Relaxed structures: Fm-3m Fe3Si(110) on Pm-3m Fe4N(110)

1 cell of Fe3Si(110) on 1 of Fe4N(110), with [1-10] along [001]; the film is strained by −4.5% and −4.5% in the plane and +4.9% along its normal. The learned potential PET-MAD placed the film on the substrate, for up to three pairs of terminations. DFT then relaxed up to 6 Å on each side of the interface, with the rest of the substrate held and the rest of the film rigid, and the same atoms of each slab alone.

The interface (38 Fe, 5 N and 6 Si atoms), relaxed in r2SCAN+rVV10:
49
Lattice="3.7894 0 0 0 5.359 0 0 0 38.4" pbc="T T F"
Fe 0 0 7.044
N 1.895 0 7.044
Fe 0 2.679 7.044
Fe 1.895 1.34 8.383
Fe 1.895 4.019 8.383
Fe 0 0 9.723
Fe 0 2.679 9.723
N 1.895 2.679 9.723
Fe 1.895 1.34 11.063
Fe 1.895 4.019 11.063
Fe 0 0 12.402
N 1.895 0 12.402
Fe 0 2.679 12.402
Fe 1.895 1.34 13.742
Fe 1.895 4.019 13.742
Fe 0 2.663 15.051
N 1.895 2.692 15.081
Fe 0 5.309 15.092
Fe 1.895 1.285 16.334
Fe 1.895 3.982 16.497
Fe 0 2.81 17.712
Fe 0 0.059 17.791
N 1.895 0.056 17.766
Fe 1.895 1.736 18.791
Fe 1.895 4.213 19.263
Fe 0 1.187 20.217
Si 0 3.997 20.776
Fe 1.895 2.603 21.116
Fe 1.895 0.155 21.301
Fe 0 2.625 22.863
Fe 0 5.351 22.924
Fe 1.895 3.968 23.208
Si 1.895 1.35 23.319
Fe 0 1.321 25.114
Si 0 3.999 25.13
Fe 1.895 2.679 25.205
Fe 1.895 5.313 25.184
Si 1.895 1.319 27.203
Fe 0 2.659 27.203
Fe 1.895 3.999 27.203
Fe 0 5.338 27.203
Fe 0 1.319 29.283
Fe 1.895 2.659 29.283
Si 0 3.999 29.283
Fe 1.895 5.338 29.283
Si 1.895 1.319 31.363
Fe 0 2.659 31.363
Fe 1.895 3.999 31.363
Fe 0 5.338 31.363

The slab of Pm-3m Fe4N(110) alone (20 Fe and 5 N atoms), relaxed in r2SCAN+rVV10:
25
Lattice="3.7894 0 0 0 5.359 0 0 0 25.6" pbc="T T F"
Fe 0 0 6.771
N 1.895 0 6.771
Fe 0 2.679 6.771
Fe 1.895 1.34 8.111
Fe 1.895 4.019 8.111
Fe 0 0 9.451
Fe 0 2.679 9.451
N 1.895 2.679 9.451
Fe 1.895 1.34 10.79
Fe 1.895 4.019 10.79
Fe 0 0 12.13
N 1.895 0 12.13
Fe 0 2.679 12.13
Fe 1.895 1.34 13.47
Fe 1.895 4.019 13.47
Fe 0 0 14.786
Fe 0 2.68 14.792
N 1.895 2.679 14.805
Fe 1.895 1.319 16.127
Fe 1.895 4.041 16.127
Fe 0 5.358 17.421
Fe 0 2.679 17.453
N 1.895 0 17.552
Fe 1.894 1.523 18.673
Fe 1.894 3.835 18.673

The strained slab of Fm-3m Fe3Si(110) alone (18 Fe and 6 Si atoms), relaxed in r2SCAN+rVV10:
24
Lattice="3.7894 0 0 0 5.359 0 0 0 24" pbc="T T F"
Fe 1.897 2.715 6.846
Fe 1.897 5.341 6.846
Fe 0.002 1.348 6.905
Si 0.002 4.028 6.855
Fe 0.001 0.026 8.907
Fe 0.002 2.67 8.907
Fe 1.896 4.028 8.939
Si 1.896 1.348 8.96
Fe 0.001 1.348 10.984
Fe 1.896 2.71 10.984
Si 0.001 4.028 10.95
Fe 1.896 5.345 10.983
Fe 0.001 0.009 13.04
Si 1.896 1.348 13.04
Fe 0.001 2.688 13.04
Fe 1.896 4.028 13.04
Fe 1.896 0.009 15.12
Fe 0.001 1.348 15.12
Fe 1.896 2.688 15.12
Si 0.001 4.028 15.12
Fe 0.001 0.009 17.2
Si 1.896 1.348 17.2
Fe 0.001 2.688 17.2
Fe 1.896 4.028 17.2

The interface (38 Fe, 5 N and 6 Si atoms), relaxed in r2SCAN+rVV10:
49
Lattice="3.7894 0 0 0 5.359 0 0 0 38.4" pbc="T T F"
Fe 1.895 1.34 7.019
Fe 1.895 4.019 7.019
Fe 0 0 8.359
Fe 0 2.679 8.359
N 1.895 2.679 8.359
Fe 1.895 1.34 9.699
Fe 1.895 4.019 9.699
Fe 0 0 11.038
N 1.895 0 11.038
Fe 0 2.679 11.038
Fe 1.895 1.34 12.378
Fe 1.895 4.019 12.378
Fe 0 0 13.718
Fe 0 2.679 13.718
N 1.895 2.679 13.718
Fe 1.895 1.33 15.035
Fe 1.895 4.006 15.079
Fe 0 0.016 16.378
N 1.895 0.03 16.405
Fe 0 2.702 16.404
Fe 1.895 1.43 17.75
Fe 1.895 4.124 17.835
Fe 0 0.1 18.966
N 1.895 2.735 19.092
Fe 0.001 2.765 19.137
Fe 1.895 2.803 21.041
Si 1.895 0.124 21.173
Fe 0.001 1.406 21.181
Fe 0.001 4.21 21.159
Fe 0.001 0.131 23.226
Fe 1.895 1.513 23.168
Si 0.001 2.818 23.188
Fe 1.895 4.114 23.169
Si 1.895 0.136 25.191
Fe 0.001 1.462 25.232
Fe 1.895 2.817 25.226
Fe 0.001 4.17 25.235
Fe 0.001 0.136 27.26
Fe 1.895 1.476 27.26
Si 0.001 2.816 27.26
Fe 1.895 4.156 27.26
Si 1.895 0.136 29.34
Fe 0.001 1.476 29.34
Fe 1.895 2.816 29.34
Fe 0.001 4.156 29.34
Fe 0.001 0.136 31.42
Fe 1.895 1.476 31.42
Si 0.001 2.816 31.42
Fe 1.895 4.156 31.42

The slab of Pm-3m Fe4N(110) alone (20 Fe and 5 N atoms), relaxed in r2SCAN+rVV10:
25
Lattice="3.7894 0 0 0 5.359 0 0 0 25.6" pbc="T T F"
Fe 1.895 1.34 6.771
Fe 1.895 4.019 6.771
Fe 0 0 8.111
Fe 0 2.679 8.111
N 1.895 2.679 8.111
Fe 1.895 1.34 9.451
Fe 1.895 4.019 9.451
Fe 0 0 10.79
N 1.895 0 10.79
Fe 0 2.679 10.79
Fe 1.895 1.34 12.13
Fe 1.895 4.019 12.13
Fe 0 0 13.47
Fe 0 2.679 13.47
N 1.895 2.679 13.47
Fe 1.895 1.365 14.837
Fe 1.895 4.029 14.791
Fe 0 0.005 16.101
N 1.895 5.344 16.147
Fe 0 2.678 16.22
Fe 1.895 3.943 17.494
Fe 1.895 1.285 17.572
Fe 0 5.25 18.448
Fe 0 2.492 18.802
N 1.895 2.656 18.88
